Relaxed surfaces of SiTiTe (P-3m1)

Miller indices refer to the conventional cell with roughly a = 3.8 Å, c = 10.0 Å. A slab's termination, or an adsorbate's site, needn't be the most stable one. Unless it was free, the lattice is the bulk crystal's, which may come from another functional.

A (0001) slab (4 Si, 4 Te and 4 Ti atoms), relaxed in r2SCAN+rVV10:
12
Lattice="3.8292 0 0 -1.9146 3.3162 0 0 0 31.4191" pbc="T T F"
Te 0 2.211 7.327
Ti 0 0 9.084
Si 1.915 1.105 10.601
Si 0 2.211 10.866
Ti 0 0 12.383
Te 1.915 1.105 14.126
Te 0 2.211 17.293
Ti 0 0 19.036
Si 1.915 1.105 20.553
Si 0 2.211 20.818
Ti 0 0 22.335
Te 1.915 1.105 24.092
